Relaxed structures: amorphous Zr0.8Ga0.2O1.63N0.18 on 4H-SiC

The learned potential PET-MAD made the insulator by melting and quenching. DFT then relaxed each cell, the stacks only partly.

A periodic stack with two interfaces, and hydrogen caps where the channel is cut (C120Ga7H24N7O68Si120Zr28), relaxed in r2SCAN:
374
Lattice="9.2284 5.328 0 -9.2284 5.328 0 0 0 43.9664" pbc="T T T"
Si -6.147 5.304 0.001
Si 6.126 5.292 0.024
Si -1.583 7.987 0.021
Si 1.528 2.643 0.069
Si -4.644 7.926 0.108
C -0.01 1.746 0.599
C -4.609 4.403 0.606
C -1.527 4.423 0.627
C 1.527 4.431 0.622
C 4.58 4.415 0.627
C 7.676 4.431 0.62
C -3.082 7.062 0.637
C -0.005 7.113 0.572
C 3.074 7.09 0.628
C 6.168 7.089 0.566
C 1.524 9.765 0.6
C -6.177 7.071 0.67
Si -3.07 1.776 2.491
Si -0.004 1.766 2.499
Si -4.612 4.429 2.499
Si -1.534 4.435 2.506
Si 1.537 4.44 2.513
Si 4.605 4.438 2.519
Si 7.692 4.441 2.507
Si -6.158 7.094 2.539
Si -3.073 7.092 2.522
Si 0 7.107 2.494
Si 3.076 7.103 2.51
Si 1.533 9.768 2.495
C -1.538 0.888 3.142
C 1.538 0.888 3.142
C -6.152 3.552 3.142
C -3.076 3.552 3.142
C 0 3.552 3.142
C 3.076 3.552 3.142
C 6.152 3.552 3.142
C -4.614 6.216 3.142
C -1.538 6.216 3.142
C 1.538 6.216 3.142
C 4.614 6.216 3.142
C 0 8.88 3.142
Si -1.538 0.888 5.036
Si 1.538 0.888 5.036
Si -6.152 3.552 5.036
Si -3.076 3.552 5.036
Si 0 3.552 5.036
Si 3.076 3.552 5.036
Si 6.152 3.552 5.036
Si -4.614 6.216 5.036
Si -1.538 6.216 5.036
Si 1.538 6.216 5.036
Si 4.614 6.216 5.036
Si 0 8.88 5.036
C -3.076 1.776 5.666
C 0 1.776 5.666
C 3.076 1.776 5.666
C -7.69 4.44 5.666
C -4.614 4.44 5.666
C -1.538 4.44 5.666
C 1.538 4.44 5.666
C 4.614 4.44 5.666
C 7.69 4.44 5.666
C -3.076 7.104 5.666
C 0 7.104 5.666
C 3.076 7.104 5.666
Si -3.076 1.776 7.554
Si 0 1.776 7.554
Si 3.076 1.776 7.554
Si -7.69 4.44 7.554
Si -4.614 4.44 7.554
Si -1.538 4.44 7.554
Si 1.538 4.44 7.554
Si 4.614 4.44 7.554
Si 7.69 4.44 7.554
Si -3.076 7.104 7.554
Si 0 7.104 7.554
Si 3.076 7.104 7.554
C 0 0 8.178
C -4.614 2.664 8.178
C -1.538 2.664 8.178
C 1.538 2.664 8.178
C 4.614 2.664 8.178
C -6.152 5.328 8.178
C -3.076 5.328 8.178
C 0 5.328 8.178
C 3.076 5.328 8.178
C 6.152 5.328 8.178
C -1.538 7.992 8.178
C 1.538 7.992 8.178
Si 0 0 10.071
Si -4.614 2.664 10.071
Si -1.538 2.664 10.071
Si 1.538 2.664 10.071
Si 4.614 2.664 10.071
Si -6.152 5.328 10.071
Si -3.076 5.328 10.071
Si 0 5.328 10.071
Si 3.076 5.328 10.071
Si 6.152 5.328 10.071
Si -1.538 7.992 10.071
Si 1.538 7.992 10.071
C -3.076 1.776 10.702
C 0 1.776 10.702
C 3.076 1.776 10.702
C -7.69 4.44 10.702
C -4.614 4.44 10.702
C -1.538 4.44 10.702
C 1.538 4.44 10.702
C 4.614 4.44 10.702
C 7.69 4.44 10.702
C -3.076 7.104 10.702
C 0 7.104 10.702
C 3.076 7.104 10.702
H -3.076 1.776 11.772
H 0 1.776 11.772
H 3.076 1.776 11.772
H -7.69 4.44 11.772
H -4.614 4.44 11.772
H -1.538 4.44 11.772
H 1.538 4.44 11.772
H 4.614 4.44 11.772
H 7.69 4.44 11.772
H -3.076 7.104 11.772
H 0 7.104 11.772
H 3.076 7.104 11.772
H -3.076 1.776 15.632
H 0 1.776 15.632
H 3.076 1.776 15.632
H -7.69 4.44 15.632
H -4.614 4.44 15.632
H -1.538 4.44 15.632
H 1.538 4.44 15.632
H 4.614 4.44 15.632
H 7.69 4.44 15.632
H -3.076 7.104 15.632
H 0 7.104 15.632
H 3.076 7.104 15.632
C -3.076 1.776 16.702
C 0 1.776 16.702
C 3.076 1.776 16.702
C -7.69 4.44 16.702
C -4.614 4.44 16.702
C -1.538 4.44 16.702
C 1.538 4.44 16.702
C 4.614 4.44 16.702
C 7.69 4.44 16.702
C -3.076 7.104 16.702
C 0 7.104 16.702
C 3.076 7.104 16.702
Si 0 0 17.333
Si -4.614 2.664 17.333
Si -1.538 2.664 17.333
Si 1.538 2.664 17.333
Si 4.614 2.664 17.333
Si -6.152 5.328 17.333
Si -3.076 5.328 17.333
Si 0 5.328 17.333
Si 3.076 5.328 17.333
Si 6.152 5.328 17.333
Si -1.538 7.992 17.333
Si 1.538 7.992 17.333
C 0 0 19.227
C -4.614 2.664 19.227
C -1.538 2.664 19.227
C 1.538 2.664 19.227
C 4.614 2.664 19.227
C -6.152 5.328 19.227
C -3.076 5.328 19.227
C 0 5.328 19.227
C 3.076 5.328 19.227
C 6.152 5.328 19.227
C -1.538 7.992 19.227
C 1.538 7.992 19.227
Si -3.076 1.776 19.85
Si 0 1.776 19.85
Si 3.076 1.776 19.85
Si -7.69 4.44 19.85
Si -4.614 4.44 19.85
Si -1.538 4.44 19.85
Si 1.538 4.44 19.85
Si 4.614 4.44 19.85
Si 7.69 4.44 19.85
Si -3.076 7.104 19.85
Si 0 7.104 19.85
Si 3.076 7.104 19.85
C -3.076 1.776 21.738
C 0 1.776 21.738
C 3.076 1.776 21.738
C -7.69 4.44 21.738
C -4.614 4.44 21.738
C -1.538 4.44 21.738
C 1.538 4.44 21.738
C 4.614 4.44 21.738
C 7.69 4.44 21.738
C -3.076 7.104 21.738
C 0 7.104 21.738
C 3.076 7.104 21.738
Si -1.538 0.888 22.369
Si 1.538 0.888 22.369
Si -6.152 3.552 22.369
Si -3.076 3.552 22.369
Si 0 3.552 22.369
Si 3.076 3.552 22.369
Si 6.152 3.552 22.369
Si -4.614 6.216 22.369
Si -1.538 6.216 22.369
Si 1.538 6.216 22.369
Si 4.614 6.216 22.369
Si 0 8.88 22.369
C -1.538 0.888 24.262
C 1.538 0.888 24.262
C -6.152 3.552 24.262
C -3.076 3.552 24.262
C 0 3.552 24.262
C 3.076 3.552 24.262
C 6.152 3.552 24.262
C -4.614 6.216 24.262
C -1.538 6.216 24.262
C 1.538 6.216 24.262
C 4.614 6.216 24.262
C 0 8.88 24.262
Si -3.075 1.787 24.879
Si -0.002 1.775 24.897
Si -7.685 4.441 24.928
Si -4.613 4.447 24.908
Si -1.539 4.443 24.889
Si 1.544 4.438 24.896
Si 4.612 4.44 24.888
Si 7.693 4.448 24.878
Si -6.147 7.1 24.913
Si -3.082 7.102 24.881
Si 0.007 7.105 24.877
Si 3.072 7.102 24.9
C -3.073 1.822 26.754
C -0.004 1.788 26.788
C 1.556 4.44 26.797
C -4.6 4.463 26.808
C -1.531 4.467 26.787
C 4.619 4.457 26.786
C 7.69 4.469 26.758
C -6.132 7.114 26.821
C -3.082 7.116 26.764
C 0.011 7.113 26.753
C 3.07 7.105 26.796
C -7.679 4.451 26.867
Si 6.153 5.383 27.333
Si -1.539 8.006 27.316
Si -0.016 0.02 27.433
Si -4.62 2.68 27.397
Si -1.535 2.697 27.401
Si 1.541 2.658 27.423
Si 4.637 2.691 27.411
Si 0.021 5.341 27.36
Si 3.088 5.334 27.431
Si -3.063 5.356 27.418
Si 1.529 7.976 27.445
Si -6.114 5.347 27.523
O -1.521 8.01 28.923
O 1.526 2.531 29.049
O 0.067 5.327 29.007
O 6.081 5.552 28.955
O 4.486 8.036 29.024
O -0.08 0.046 29.102
O -1.569 2.768 29.052
O 4.73 2.765 29.09
O 3.116 5.293 29.102
O -3.003 5.446 29.09
O 1.497 7.883 29.125
N -6.033 5.368 29.282
Zr 3.211 8.793 30.337
Zr 1.543 1.046 30.383
Zr 4.913 4.575 30.445
Zr -1.432 4.893 30.445
Zr -0.505 8.711 30.433
Zr -1.947 1.285 30.499
Zr 1.583 5.749 30.577
Zr -4.431 6.552 30.565
O 7.204 4.564 30.936
O 1.308 9.649 31.233
N -0.477 6.777 31.298
O 0.45 4.267 31.359
O 5.388 6.407 31.371
O -0.127 1.466 31.538
O -6.145 6.899 31.522
O -2.005 3.145 31.568
O 2.448 7.282 31.626
O 5.161 2.992 31.691
O 3.197 4.79 31.651
O -2.925 5.687 31.733
O -4.814 3.811 31.89
Zr -0.067 3.026 32.929
Ga -3.15 3.849 32.907
Zr 4.054 6.898 32.952
Zr 3.807 3.446 33.299
Zr -1.406 6.538 33.282
Zr 1.207 9.283 33.339
O -0.702 9.844 33.385
O 1.785 3.123 33.741
O -7.18 5.661 33.702
N -1.394 4.507 33.773
N 4.395 5.21 34.064
O 0.138 7.458 34.2
N -3.709 2.559 34.273
O -3.013 7.156 34.265
O 2.805 8.239 34.274
O -0.503 1.906 34.718
Ga 8.317 5.389 34.965
O 3.858 2.459 35.128
Zr 2.038 1.516 35.285
Ga 5.421 6.137 35.328
O 0.667 9.956 35.692
Zr -1.696 3.527 35.801
Zr -5.279 3.554 35.815
Zr -3.778 6.708 36.047
O -3.413 4.692 36.062
O 6.875 5.303 36.114
O -5.783 5.551 36.222
Zr 0.351 7.736 36.218
O 4.279 6.966 36.542
O 1.357 6.187 36.737
O -1.531 6.917 36.693
O -0.145 4.026 36.779
O 1.295 1.637 37.203
O 2.363 8.51 37.236
O -2.286 2.356 37.315
O 2.93 4.191 37.62
O -3.677 7.833 37.837
O -0.278 8.879 37.85
Zr -7.99 4.981 37.947
Zr 2.874 6.39 37.948
Zr 1.014 3.549 38.324
Zr 7.01 6.14 38.435
Ga 4.438 3.77 38.556
O 4.994 5.623 38.632
Zr -1.661 7.505 38.703
O -0.301 0.572 39.182
O 1.415 5.345 39.326
O -7.075 4.678 39.616
O -1.968 5.824 39.619
O -0.579 3.349 39.718
O 1.846 2.329 39.918
O -4.196 4.045 40.002
O 3.129 7.149 40.024
O -2.158 9.178 39.969
O -2.695 1.657 40.197
O 0.028 7.699 40.201
N 4.309 3.946 40.402
Zr -2.348 4.163 40.676
Zr 4.776 6.137 40.842
Zr 0.048 1.77 40.928
Zr -5.893 3.865 40.946
Zr 1.257 6.326 41.047
Ga -0.568 9.159 41.155
Ga 3.002 2.943 41.253
Ga 5.868 3.422 41.427
N 9.139 5.329 42.127
O -1.345 2.766 42.263
O -2.961 5.155 42.324
O 5.948 5.166 42.337
O -6.074 5.277 42.345
O 0.051 5.37 42.308
O 2.961 5.406 42.275
O 4.582 7.81 42.276
O 1.683 8.037 42.289
O -1.762 8.107 42.333
O 1.545 2.615 42.375
O -4.693 7.788 42.428
Si -1.506 2.67 43.908
Si -3.062 5.277 43.933
Si -0.013 5.316 43.95
Si 3.044 5.329 43.94
Si 4.612 7.949 43.933
Si 1.564 8.005 43.948
Si -0.021 10.629 43.858

A periodic stack with two interfaces, and hydrogen caps where the channel is cut (C120Ga7H24N7O68Si120Zr28), relaxed in r2SCAN:
374
Lattice="9.2284 5.328 0 -9.2284 5.328 0 0 0 43.7899" pbc="T T T"
Si -1.541 2.647 0.005
Si 1.506 2.653 0.024
Si -4.621 7.941 0.042
Si -0.025 0.014 0.1
Si 0.012 5.378 0.098
C -4.621 4.473 0.545
C 3.09 7.099 0.543
C 3.052 1.774 0.623
C -1.53 4.439 0.619
C 1.532 4.438 0.65
C 4.603 4.414 0.632
C 7.661 4.429 0.623
C -7.695 4.459 0.645
C -3.039 7.091 0.566
C 6.139 7.093 0.6
C 0.013 7.155 0.636
C -0.016 1.784 0.665
Si -0.003 1.78 2.533
Si -7.686 4.443 2.514
Si -4.616 4.45 2.474
Si -1.541 4.438 2.511
Si 1.541 4.436 2.528
Si 4.611 4.436 2.516
Si -6.16 7.098 2.51
Si -3.063 7.098 2.491
Si 0.001 7.122 2.517
Si 3.08 7.102 2.484
Si 6.148 7.099 2.502
Si -1.547 9.759 2.513
C -1.538 0.888 3.142
C 1.538 0.888 3.142
C -6.152 3.552 3.142
C -3.076 3.552 3.142
C 0 3.552 3.142
C 3.076 3.552 3.142
C 6.152 3.552 3.142
C -4.614 6.216 3.142
C -1.538 6.216 3.142
C 1.538 6.216 3.142
C 4.614 6.216 3.142
C 0 8.88 3.142
Si -1.538 0.888 5.036
Si 1.538 0.888 5.036
Si -6.152 3.552 5.036
Si -3.076 3.552 5.036
Si 0 3.552 5.036
Si 3.076 3.552 5.036
Si 6.152 3.552 5.036
Si -4.614 6.216 5.036
Si -1.538 6.216 5.036
Si 1.538 6.216 5.036
Si 4.614 6.216 5.036
Si 0 8.88 5.036
C -3.076 1.776 5.666
C 0 1.776 5.666
C 3.076 1.776 5.666
C -7.69 4.44 5.666
C -4.614 4.44 5.666
C -1.538 4.44 5.666
C 1.538 4.44 5.666
C 4.614 4.44 5.666
C 7.69 4.44 5.666
C -3.076 7.104 5.666
C 0 7.104 5.666
C 3.076 7.104 5.666
Si -3.076 1.776 7.554
Si 0 1.776 7.554
Si 3.076 1.776 7.554
Si -7.69 4.44 7.554
Si -4.614 4.44 7.554
Si -1.538 4.44 7.554
Si 1.538 4.44 7.554
Si 4.614 4.44 7.554
Si 7.69 4.44 7.554
Si -3.076 7.104 7.554
Si 0 7.104 7.554
Si 3.076 7.104 7.554
C 0 0 8.178
C -4.614 2.664 8.178
C -1.538 2.664 8.178
C 1.538 2.664 8.178
C 4.614 2.664 8.178
C -6.152 5.328 8.178
C -3.076 5.328 8.178
C 0 5.328 8.178
C 3.076 5.328 8.178
C 6.152 5.328 8.178
C -1.538 7.992 8.178
C 1.538 7.992 8.178
Si 0 0 10.071
Si -4.614 2.664 10.071
Si -1.538 2.664 10.071
Si 1.538 2.664 10.071
Si 4.614 2.664 10.071
Si -6.152 5.328 10.071
Si -3.076 5.328 10.071
Si 0 5.328 10.071
Si 3.076 5.328 10.071
Si 6.152 5.328 10.071
Si -1.538 7.992 10.071
Si 1.538 7.992 10.071
C -3.076 1.776 10.702
C 0 1.776 10.702
C 3.076 1.776 10.702
C -7.69 4.44 10.702
C -4.614 4.44 10.702
C -1.538 4.44 10.702
C 1.538 4.44 10.702
C 4.614 4.44 10.702
C 7.69 4.44 10.702
C -3.076 7.104 10.702
C 0 7.104 10.702
C 3.076 7.104 10.702
H -3.076 1.776 11.772
H 0 1.776 11.772
H 3.076 1.776 11.772
H -7.69 4.44 11.772
H -4.614 4.44 11.772
H -1.538 4.44 11.772
H 1.538 4.44 11.772
H 4.614 4.44 11.772
H 7.69 4.44 11.772
H -3.076 7.104 11.772
H 0 7.104 11.772
H 3.076 7.104 11.772
H -3.076 1.776 15.632
H 0 1.776 15.632
H 3.076 1.776 15.632
H -7.69 4.44 15.632
H -4.614 4.44 15.632
H -1.538 4.44 15.632
H 1.538 4.44 15.632
H 4.614 4.44 15.632
H 7.69 4.44 15.632
H -3.076 7.104 15.632
H 0 7.104 15.632
H 3.076 7.104 15.632
C -3.076 1.776 16.702
C 0 1.776 16.702
C 3.076 1.776 16.702
C -7.69 4.44 16.702
C -4.614 4.44 16.702
C -1.538 4.44 16.702
C 1.538 4.44 16.702
C 4.614 4.44 16.702
C 7.69 4.44 16.702
C -3.076 7.104 16.702
C 0 7.104 16.702
C 3.076 7.104 16.702
Si 0 0 17.333
Si -4.614 2.664 17.333
Si -1.538 2.664 17.333
Si 1.538 2.664 17.333
Si 4.614 2.664 17.333
Si -6.152 5.328 17.333
Si -3.076 5.328 17.333
Si 0 5.328 17.333
Si 3.076 5.328 17.333
Si 6.152 5.328 17.333
Si -1.538 7.992 17.333
Si 1.538 7.992 17.333
C 0 0 19.227
C -4.614 2.664 19.227
C -1.538 2.664 19.227
C 1.538 2.664 19.227
C 4.614 2.664 19.227
C -6.152 5.328 19.227
C -3.076 5.328 19.227
C 0 5.328 19.227
C 3.076 5.328 19.227
C 6.152 5.328 19.227
C -1.538 7.992 19.227
C 1.538 7.992 19.227
Si -3.076 1.776 19.85
Si 0 1.776 19.85
Si 3.076 1.776 19.85
Si -7.69 4.44 19.85
Si -4.614 4.44 19.85
Si -1.538 4.44 19.85
Si 1.538 4.44 19.85
Si 4.614 4.44 19.85
Si 7.69 4.44 19.85
Si -3.076 7.104 19.85
Si 0 7.104 19.85
Si 3.076 7.104 19.85
C -3.076 1.776 21.738
C 0 1.776 21.738
C 3.076 1.776 21.738
C -7.69 4.44 21.738
C -4.614 4.44 21.738
C -1.538 4.44 21.738
C 1.538 4.44 21.738
C 4.614 4.44 21.738
C 7.69 4.44 21.738
C -3.076 7.104 21.738
C 0 7.104 21.738
C 3.076 7.104 21.738
Si -1.538 0.888 22.369
Si 1.538 0.888 22.369
Si -6.152 3.552 22.369
Si -3.076 3.552 22.369
Si 0 3.552 22.369
Si 3.076 3.552 22.369
Si 6.152 3.552 22.369
Si -4.614 6.216 22.369
Si -1.538 6.216 22.369
Si 1.538 6.216 22.369
Si 4.614 6.216 22.369
Si 0 8.88 22.369
C -1.538 0.888 24.262
C 1.538 0.888 24.262
C -6.152 3.552 24.262
C -3.076 3.552 24.262
C 0 3.552 24.262
C 3.076 3.552 24.262
C 6.152 3.552 24.262
C -4.614 6.216 24.262
C -1.538 6.216 24.262
C 1.538 6.216 24.262
C 4.614 6.216 24.262
C 0 8.88 24.262
Si -3.074 1.78 24.891
Si -0.001 1.78 24.895
Si 3.075 1.775 24.91
Si -4.617 4.442 24.897
Si -1.529 4.435 24.916
Si 1.541 4.44 24.905
Si 4.61 4.438 24.89
Si -3.081 7.098 24.898
Si 0.001 7.097 24.896
Si 3.077 7.105 24.9
Si -1.537 9.766 24.877
Si 1.539 9.765 24.88
C -3.072 1.782 26.783
C 0 1.78 26.788
C -4.625 4.443 26.793
C -1.516 4.425 26.834
C 1.556 4.435 26.791
C 4.615 4.435 26.776
C -6.157 7.098 26.82
C -3.087 7.085 26.799
C -0.001 7.093 26.783
C 3.079 7.115 26.799
C -1.536 9.768 26.764
C 1.535 9.759 26.757
Si -9.217 5.328 27.349
Si 6.152 5.33 27.336
Si -4.609 2.672 27.421
Si 1.537 2.667 27.44
Si -6.173 5.32 27.431
Si -3.082 5.295 27.397
Si 3.081 5.336 27.436
Si -4.621 7.985 27.433
Si -1.544 7.992 27.377
Si 1.524 7.991 27.38
Si -1.531 2.639 27.453
Si 0.053 5.319 27.484
O -9.197 5.315 28.997
O 6.165 5.325 29
O -1.591 7.932 29.011
O -1.555 2.542 29.145
O 1.452 2.696 29.069
O -4.489 2.753 29.054
O 4.615 2.766 29.076
O -6.318 5.225 29.056
O -3.015 5.185 29.074
O 1.487 8.011 29.051
N 0.15 5.355 29.224
N 3.138 5.416 29.157
Zr 4.641 4.437 30.135
Zr -1.519 6.26 30.088
Zr 1.601 9.731 30.308
Zr -3.243 3.428 30.437
Zr 7.768 5.868 30.432
Zr 1.857 6.379 30.46
Zr 0.462 3.396 30.633
O -1.454 4.432 31.322
O -0.284 9.696 31.268
O -0.222 1.723 31.4
O 6.228 7.032 31.43
O 2.486 8.066 31.405
O 6.314 4.511 31.46
O -0.243 7.022 31.52
O 1.148 5.015 31.824
O -2.779 6.934 31.826
O -4.396 4.331 31.875
O 3.801 5.372 31.852
O 2.192 2.851 32.082
O -6.913 5.125 32.066
Zr -1.501 8.53 32.348
Ga -5.884 3.555 32.831
Ga -3.768 5.764 32.897
Ga 2.242 1.309 33.008
Zr 5.644 5.879 33.141
Zr -0.708 5.526 33.154
Zr 2.636 4.479 33.382
O 7.41 4.688 33.692
O -5.171 6.694 33.726
O 4.512 7.649 33.894
N -2.51 4.948 34.017
O -0.907 7.465 34.039
O 4.692 4.32 34.123
O 0.372 4.17 34.153
O 2.201 6.205 34.22
O 0.963 1.211 34.446
O -2.192 1.687 34.352
O -6.745 3.954 34.525
Ga 8.373 5.801 34.768
O 2.691 3.266 35.247
Zr -2.878 3.386 35.285
Zr 2.933 7.474 35.546
Zr -4.64 7.787 35.5
Ga -0.819 8.291 35.73
Zr 0.742 3.043 35.767
Zr -7.322 5.197 36.117
O -2.646 8.143 36.31
N -0.326 10.105 36.258
O -5.392 6.018 36.426
O 0.614 7.295 36.367
O -1.172 2.836 36.484
O -4.45 2.897 36.504
O -2.764 4.811 36.933
O 1.094 1.514 37.177
O 2.426 8.985 37.233
O 4.321 3.302 37.334
N 3.087 6.253 37.321
O 0.822 4.342 37.412
O 6.367 5.867 37.532
Zr -4.63 4.596 38.007
Zr -0.716 0.943 38.113
Zr 6.199 3.89 38.095
Zr -1.204 4.465 38.141
Ga 4.793 6.794 38.131
Zr 2.797 4.37 38.165
Zr 1.285 7.181 38.254
O -0.736 6.639 38.852
O -1.646 2.553 39.022
O -1.274 9.822 39.124
O 4.656 4.993 39.221
N -4.528 2.905 39.367
O -3.003 5.107 39.397
O -5.842 5.354 39.422
O 1.813 5.6 39.578
O 1.428 8.585 39.689
O 0.648 0.717 39.789
O -3.211 8.062 39.831
O 2.7 3.096 39.962
O -0.781 4.476 40.226
Zr -1.973 6.554 40.539
Ga -6.845 6.595 40.555
Zr -2.719 3.374 40.698
Zr -0.002 9.623 40.722
Zr -6.054 3.636 40.841
Zr 1.128 4.384 41.049
Zr 4.671 4.097 41.066
O -2.852 5.262 42.032
N -6.34 5.369 41.95
O -1.379 8.006 42.008
O -4.515 2.847 42.076
O 3.045 5.047 42.113
O 5.966 5.167 42.125
O 1.618 8.21 42.127
O -1.643 2.625 42.169
O 1.407 2.68 42.169
O -4.616 7.829 42.202
O 9.048 5.373 42.285
O 0.123 5.549 42.273
Si -4.591 2.691 43.745
Si -3.039 5.317 43.713
Si -6.209 5.364 43.678
Si -1.502 8.01 43.712
Si 3.068 5.286 43.779
Si 6.127 5.305 43.771
Si 1.55 8.037 43.76
